Relaxed structures from a DFT study of Mn on Ru's site in Ru (P63/mmc)

They can include metastable forms and reference structures, such as a clean host or a free molecule. Learned potentials proposed many of the starting structures, and made any amorphous part.

A periodic cell (MnRu95, net moment 0.3 μB), relaxed in PBEsol:
96
Lattice="10.764 0 0 -5.382 9.3219 0 0 0 12.7418" pbc="T T T"
Mn 0 1.554 1.062
Ru 2.672 1.557 1.062
Ru 5.382 1.555 1.062
Ru 8.092 1.557 1.062
Ru -1.339 3.866 1.062
Ru 1.339 3.866 1.062
Ru 4.036 3.884 1.062
Ru 6.728 3.884 1.062
Ru -2.692 6.214 1.062
Ru 0 6.216 1.062
Ru 2.692 6.214 1.062
Ru 5.382 6.215 1.062
Ru -1.344 8.544 1.062
Ru 1.344 8.544 1.062
Ru -4.049 8.56 1.062
Ru 4.049 8.56 1.062
Ru 1.328 0.787 3.162
Ru 4.035 0.777 3.183
Ru 6.729 0.777 3.183
Ru 9.436 0.787 3.162
Ru 0 3.087 3.162
Ru 2.69 3.107 3.184
Ru 5.382 3.107 3.185
Ru 8.074 3.107 3.184
Ru -1.345 5.437 3.183
Ru 1.345 5.437 3.183
Ru 4.036 5.438 3.185
Ru 6.728 5.438 3.185
Ru -2.692 7.769 3.183
Ru 0 7.768 3.186
Ru 2.692 7.769 3.183
Ru 5.382 7.769 3.184
Ru 0 1.554 5.303
Ru 2.688 1.553 5.306
Ru 5.382 1.553 5.308
Ru 8.076 1.553 5.306
Ru -1.344 3.882 5.306
Ru 1.344 3.882 5.306
Ru 4.036 3.884 5.309
Ru 6.728 3.884 5.309
Ru -2.691 6.215 5.308
Ru 0 6.214 5.309
Ru 2.691 6.215 5.308
Ru 5.382 6.215 5.309
Ru -4.038 8.548 5.306
Ru -1.346 8.545 5.309
Ru 1.346 8.545 5.309
Ru 4.038 8.548 5.306
Ru 1.345 0.777 7.433
Ru 4.036 0.777 7.433
Ru 6.728 0.777 7.433
Ru 9.419 0.777 7.433
Ru 0 3.106 7.433
Ru 2.689 3.106 7.433
Ru 5.382 3.107 7.433
Ru 8.075 3.106 7.433
Ru -1.346 5.437 7.433
Ru 1.346 5.437 7.433
Ru 4.036 5.438 7.433
Ru 6.728 5.438 7.433
Ru -2.692 7.769 7.433
Ru 0 7.768 7.433
Ru 2.692 7.769 7.433
Ru 5.382 7.77 7.433
Ru 0 1.554 9.562
Ru 2.688 1.553 9.559
Ru 5.382 1.553 9.557
Ru 8.076 1.553 9.559
Ru -1.344 3.882 9.559
Ru 1.344 3.882 9.559
Ru 4.036 3.884 9.557
Ru 6.728 3.884 9.557
Ru -2.691 6.215 9.557
Ru 0 6.214 9.557
Ru 2.691 6.215 9.557
Ru 5.382 6.215 9.557
Ru -4.038 8.548 9.559
Ru -1.346 8.545 9.557
Ru 1.346 8.545 9.557
Ru 4.038 8.548 9.559
Ru 1.328 0.787 11.704
Ru 4.035 0.777 11.683
Ru 6.729 0.777 11.683
Ru 9.436 0.787 11.704
Ru 0 3.087 11.704
Ru 2.69 3.107 11.682
Ru 5.382 3.107 11.68
Ru 8.074 3.107 11.682
Ru -1.345 5.437 11.683
Ru 1.345 5.437 11.683
Ru 4.036 5.438 11.68
Ru 6.728 5.438 11.68
Ru -2.692 7.769 11.683
Ru 0 7.768 11.68
Ru 2.692 7.769 11.683
Ru 5.382 7.769 11.682

A periodic cell (MnRu95, net moment 1.8 μB), relaxed in r2SCAN:
96
Lattice="10.8159 0 0 -5.4079 9.3668 0 0 0 12.7865" pbc="T T T"
Mn 0 1.561 1.066
Ru 2.709 1.565 1.066
Ru 5.408 1.56 1.066
Ru 8.107 1.565 1.066
Ru -1.358 3.905 1.066
Ru 1.358 3.905 1.066
Ru 4.054 3.902 1.066
Ru 6.762 3.902 1.066
Ru -2.703 6.245 1.066
Ru 0 6.244 1.066
Ru 2.703 6.245 1.066
Ru 5.408 6.247 1.066
Ru -4.057 8.58 1.066
Ru -1.352 8.586 1.066
Ru 1.352 8.586 1.066
Ru 4.057 8.58 1.066
Ru 1.35 0.782 3.203
Ru 4.056 0.781 3.198
Ru 6.759 0.781 3.198
Ru 9.466 0.782 3.203
Ru 0 3.12 3.203
Ru 2.702 3.121 3.193
Ru 5.408 3.122 3.198
Ru 8.114 3.121 3.193
Ru -1.353 5.464 3.198
Ru 1.353 5.464 3.198
Ru 4.056 5.464 3.198
Ru 6.76 5.464 3.198
Ru -2.704 7.805 3.198
Ru 0 7.806 3.198
Ru 2.704 7.805 3.198
Ru 5.408 7.808 3.193
Ru 0 1.561 5.324
Ru 2.705 1.563 5.329
Ru 5.408 1.562 5.328
Ru 8.111 1.563 5.329
Ru -1.354 3.903 5.329
Ru 1.354 3.903 5.329
Ru 4.054 3.902 5.326
Ru 6.762 3.902 5.326
Ru -2.704 6.244 5.328
Ru 0 6.244 5.327
Ru 2.704 6.244 5.328
Ru 5.408 6.246 5.326
Ru -4.057 8.585 5.329
Ru -1.352 8.586 5.327
Ru 1.352 8.586 5.327
Ru 4.057 8.585 5.329
Ru 1.352 0.781 7.459
Ru 4.057 0.781 7.459
Ru 6.759 0.781 7.459
Ru 9.464 0.781 7.459
Ru 0 3.122 7.459
Ru 2.703 3.122 7.459
Ru 5.408 3.123 7.459
Ru 8.113 3.122 7.459
Ru -1.352 5.464 7.459
Ru 1.352 5.464 7.459
Ru 4.056 5.464 7.459
Ru 6.76 5.464 7.459
Ru -2.704 7.805 7.459
Ru 0 7.806 7.459
Ru 2.704 7.805 7.459
Ru 5.408 7.807 7.459
Ru 0 1.561 9.594
Ru 2.705 1.563 9.589
Ru 5.408 1.562 9.589
Ru 8.111 1.563 9.589
Ru -1.354 3.903 9.589
Ru 1.354 3.903 9.589
Ru 4.054 3.902 9.592
Ru 6.762 3.902 9.592
Ru -2.704 6.244 9.589
Ru 0 6.244 9.59
Ru 2.704 6.244 9.589
Ru 5.408 6.246 9.592
Ru -4.057 8.585 9.589
Ru -1.352 8.586 9.59
Ru 1.352 8.586 9.59
Ru 4.057 8.585 9.589
Ru 1.35 0.782 11.715
Ru 4.056 0.781 11.72
Ru 6.759 0.781 11.72
Ru 9.466 0.782 11.715
Ru 0 3.12 11.715
Ru 2.702 3.121 11.725
Ru 5.408 3.122 11.72
Ru 8.114 3.121 11.725
Ru -1.353 5.464 11.72
Ru 1.353 5.464 11.72
Ru 4.056 5.464 11.72
Ru 6.76 5.464 11.72
Ru -2.704 7.805 11.72
Ru 0 7.806 11.72
Ru 2.704 7.805 11.72
Ru 5.408 7.808 11.725

A periodic cell (MnRu95, net moment 1.4 μB), relaxed in RPBE:
96
Lattice="10.9372 0 0 -5.4686 9.4719 0 0 0 12.9354" pbc="T T T"
Mn 0 1.579 1.078
Ru 2.727 1.582 1.078
Ru 5.469 1.579 1.078
Ru 8.21 1.582 1.078
Ru -1.366 3.939 1.078
Ru 1.366 3.939 1.078
Ru 4.1 3.946 1.078
Ru 6.837 3.946 1.078
Ru -2.735 6.314 1.078
Ru 0 6.316 1.078
Ru 2.735 6.314 1.078
Ru 5.469 6.316 1.078
Ru -4.108 8.687 1.078
Ru -1.366 8.682 1.078
Ru 1.366 8.682 1.078
Ru 4.108 8.687 1.078
Ru 1.357 0.795 3.225
Ru 4.101 0.79 3.233
Ru 6.836 0.79 3.233
Ru 9.58 0.795 3.225
Ru 0 3.146 3.225
Ru 2.733 3.156 3.231
Ru 5.469 3.157 3.234
Ru 8.204 3.156 3.231
Ru -1.367 5.525 3.233
Ru 1.367 5.525 3.233
Ru 4.101 5.525 3.234
Ru 6.836 5.525 3.234
Ru -2.735 7.893 3.233
Ru 0 7.893 3.235
Ru 2.735 7.893 3.233
Ru 5.469 7.895 3.231
Ru 0 1.579 5.385
Ru 2.733 1.579 5.389
Ru 5.469 1.579 5.39
Ru 8.204 1.579 5.389
Ru -1.367 3.945 5.389
Ru 1.367 3.945 5.389
Ru 4.1 3.946 5.389
Ru 6.837 3.946 5.389
Ru -2.734 6.315 5.39
Ru 0 6.314 5.39
Ru 2.734 6.315 5.39
Ru 5.469 6.316 5.389
Ru -4.103 8.683 5.389
Ru -1.367 8.683 5.39
Ru 1.367 8.683 5.39
Ru 4.103 8.683 5.389
Ru 1.367 0.79 7.546
Ru 4.101 0.79 7.546
Ru 6.836 0.79 7.546
Ru 9.571 0.79 7.546
Ru 0 3.157 7.546
Ru 2.733 3.156 7.546
Ru 5.469 3.157 7.546
Ru 8.204 3.156 7.546
Ru -1.367 5.525 7.546
Ru 1.367 5.525 7.546
Ru 4.101 5.525 7.546
Ru 6.836 5.525 7.546
Ru -2.735 7.893 7.546
Ru 0 7.893 7.546
Ru 2.735 7.893 7.546
Ru 5.469 7.895 7.546
Ru 0 1.579 9.706
Ru 2.733 1.579 9.702
Ru 5.469 1.579 9.702
Ru 8.204 1.579 9.702
Ru -1.367 3.945 9.702
Ru 1.367 3.945 9.702
Ru 4.1 3.946 9.703
Ru 6.837 3.946 9.703
Ru -2.734 6.315 9.702
Ru 0 6.314 9.702
Ru 2.734 6.315 9.702
Ru 5.469 6.316 9.703
Ru -4.103 8.683 9.702
Ru -1.367 8.683 9.702
Ru 1.367 8.683 9.702
Ru 4.103 8.683 9.702
Ru 1.357 0.795 11.866
Ru 4.101 0.79 11.858
Ru 6.836 0.79 11.858
Ru 9.58 0.795 11.866
Ru 0 3.146 11.866
Ru 2.733 3.156 11.861
Ru 5.469 3.157 11.857
Ru 8.204 3.156 11.861
Ru -1.367 5.525 11.858
Ru 1.367 5.525 11.858
Ru 4.101 5.525 11.857
Ru 6.836 5.525 11.857
Ru -2.735 7.893 11.858
Ru 0 7.893 11.856
Ru 2.735 7.893 11.858
Ru 5.469 7.895 11.861
